Relaxed structures: F-43m BP(110) on Fm-3m AgCl(110)

3 cells of BP(110) on 2 of AgCl(110), with [1-1-2] along [001]; the film is strained by −0.8% and −0.8% in the plane and +0.4% along its normal. The learned potential PET-MAD placed the film on the substrate, for up to three pairs of terminations. DFT then relaxed up to 6 Å on each side of the interface, with the rest of the substrate held and the rest of the film rigid, and the same atoms of each slab alone.

The interface (24 Ag, 42 B, 24 Cl and 42 P atoms), relaxed in r2SCAN+rVV10:
132
Lattice="0 5.5021 0 -7.7811 0 0 0 0 57.6" pbc="T T F"
Cl -5.828 0.021 6.652
Cl -1.937 0.021 6.652
Ag -5.84 2.767 6.974
Ag -1.95 2.767 6.974
Ag -7.771 0.017 8.543
Ag -3.881 0.017 8.543
Cl -3.894 2.77 8.773
Cl -0.003 2.77 8.773
Cl -5.828 0.006 10.627
Cl -1.937 0.006 10.627
Ag -5.841 2.75 10.716
Ag -1.95 2.75 10.716
Ag -3.891 0 12.616
Ag 0 0 12.616
Cl -3.891 2.751 12.616
Cl 0 2.751 12.616
Cl -5.836 0 14.561
Cl -1.945 0 14.561
Ag -5.836 2.751 14.561
Ag -1.945 2.751 14.561
Ag -3.891 0 16.506
Ag 0 0 16.506
Cl -3.891 2.751 16.506
Cl 0 2.751 16.506
Cl -5.836 0 18.451
Cl -1.945 0 18.451
Ag -5.836 2.751 18.451
Ag -1.945 2.751 18.451
Ag -3.891 0 20.397
Ag 0 0 20.397
Cl -3.891 2.751 20.397
Cl 0 2.751 20.397
Cl -5.836 0 22.342
Cl -1.945 0 22.342
Ag -5.836 2.751 22.342
Ag -1.945 2.751 22.342
Ag -0.05 4.641 23.985
Cl -3.927 2.618 24.215
Ag -3.798 5.418 24.296
Cl -0.375 2.162 24.673
Cl -5.939 5.042 25.816
Ag -5.867 2.164 25.995
Cl -1.873 4.974 26.185
Ag -1.581 2.423 27.279
Ag -4.016 4.061 27.438
Ag -0.392 0.058 28.151
Cl -4.147 1.381 28.182
Cl -6.747 3.306 28.309
B -4.724 0.777 29.942
P -1.417 2.667 29.865
P -4.004 4.478 29.902
P -6.688 0.808 29.952
B -7.271 2.638 30.024
B -2.153 4.365 30.259
P -4.037 1.753 31.502
B -2.095 1.767 31.52
B -4.659 3.579 31.546
P -6.598 3.608 31.551
B -7.242 5.434 31.586
P -1.387 5.467 31.575
B -4.66 0.844 33.135
B -7.257 2.682 33.147
P -1.428 2.684 33.132
P -4.017 4.509 33.144
P -6.602 0.849 33.168
B -2.077 4.517 33.169
P -4.013 1.764 34.744
B -2.067 1.771 34.749
P -6.613 3.599 34.754
B -4.664 3.601 34.753
B -7.253 5.437 34.763
P -1.418 5.438 34.761
P -6.609 0.848 36.359
B -4.661 0.852 36.359
B -7.255 2.686 36.359
P -1.421 2.682 36.359
P -4.015 4.516 36.359
B -2.068 4.52 36.359
P -4.015 1.765 37.965
B -2.068 1.769 37.965
P -6.609 3.599 37.965
B -4.661 3.603 37.965
B -7.255 5.437 37.965
P -1.421 5.433 37.965
P -6.609 0.848 39.571
B -4.661 0.852 39.571
B -7.255 2.686 39.571
P -1.421 2.682 39.571
P -4.015 4.516 39.571
B -2.068 4.52 39.571
P -4.015 1.765 41.177
B -2.068 1.769 41.177
P -6.609 3.599 41.177
B -4.661 3.603 41.177
B -7.255 5.437 41.177
P -1.421 5.433 41.177
P -6.609 0.848 42.783
B -4.661 0.852 42.783
B -7.255 2.686 42.783
P -1.421 2.682 42.783
P -4.015 4.516 42.783
B -2.068 4.52 42.783
P -4.015 1.765 44.389
B -2.068 1.769 44.39
P -6.609 3.599 44.389
B -4.661 3.603 44.39
B -7.255 5.437 44.39
P -1.421 5.433 44.389
P -6.609 0.848 45.996
B -4.661 0.852 45.996
B -7.255 2.686 45.996
P -1.421 2.682 45.996
P -4.015 4.516 45.996
B -2.068 4.52 45.996
P -4.016 1.762 47.606
B -2.067 1.767 47.59
P -6.609 3.596 47.606
B -4.66 3.601 47.59
B -7.254 5.435 47.59
P -1.422 5.43 47.606
P -6.592 0.867 49.204
B -4.657 0.852 49.232
B -7.25 2.686 49.232
P -1.405 2.701 49.204
P -3.998 4.535 49.204
B -2.063 4.519 49.232
B -2.208 1.571 50.486
B -4.802 3.405 50.486
B -7.395 5.239 50.486
P -4.048 1.718 50.966
P -6.642 3.553 50.966
P -1.455 5.386 50.966

The strained slab of F-43m BP(110) alone (42 B and 42 P atoms), relaxed in r2SCAN+rVV10:
84
Lattice="0 5.5021 0 -7.7811 0 0 0 0 34.56" pbc="T T F"
P -6.655 0.779 6.684
P -1.468 2.613 6.683
P -4.063 4.446 6.683
B -4.813 0.633 7.168
B -7.407 2.467 7.168
B -2.22 4.301 7.168
P -4.006 1.774 8.443
B -2.071 1.759 8.432
P -6.599 3.608 8.442
B -4.664 3.593 8.432
B -7.259 5.427 8.432
P -1.413 5.442 8.443
P -6.611 0.839 10.043
P -1.424 2.672 10.043
P -4.018 4.507 10.043
B -4.665 0.841 10.064
B -7.259 2.674 10.062
B -2.072 4.508 10.063
P -4.016 1.76 11.66
B -2.069 1.763 11.656
P -6.61 3.594 11.659
B -4.663 3.597 11.656
B -7.256 5.431 11.656
P -1.422 5.428 11.659
P -6.611 0.84 13.262
B -4.664 0.844 13.263
B -7.258 2.678 13.263
P -1.424 2.674 13.262
P -4.018 4.508 13.262
B -2.07 4.512 13.263
P -4.018 1.757 14.869
B -2.07 1.761 14.869
P -6.611 3.591 14.869
B -4.664 3.595 14.869
B -7.258 5.429 14.869
P -1.424 5.425 14.869
P -6.611 0.84 16.475
B -4.664 0.844 16.475
B -7.258 2.678 16.475
P -1.424 2.674 16.475
P -4.018 4.508 16.475
B -2.07 4.512 16.475
P -4.018 1.757 18.081
B -2.07 1.761 18.081
P -6.611 3.591 18.081
B -4.664 3.595 18.081
B -7.258 5.429 18.081
P -1.424 5.425 18.081
P -6.611 0.84 19.687
B -4.664 0.844 19.687
B -7.258 2.678 19.687
P -1.424 2.674 19.687
P -4.018 4.508 19.687
B -2.07 4.512 19.687
P -4.018 1.757 21.293
B -2.07 1.761 21.293
P -6.611 3.591 21.293
B -4.664 3.595 21.293
B -7.258 5.429 21.293
P -1.424 5.425 21.293
P -6.611 0.84 22.899
B -4.664 0.844 22.9
B -7.258 2.678 22.9
P -1.424 2.674 22.899
P -4.018 4.508 22.899
B -2.07 4.512 22.9
P -4.018 1.754 24.51
B -2.069 1.759 24.494
P -6.612 3.588 24.51
B -4.663 3.593 24.494
B -7.256 5.427 24.494
P -1.424 5.422 24.51
B -4.659 0.844 26.136
P -6.594 0.859 26.108
B -7.253 2.678 26.136
P -1.407 2.693 26.108
P -4.001 4.527 26.108
B -2.065 4.511 26.136
B -2.21 1.563 27.39
B -4.804 3.397 27.39
B -7.398 5.231 27.39
P -4.051 1.71 27.87
P -6.644 3.545 27.87
P -1.457 5.378 27.87
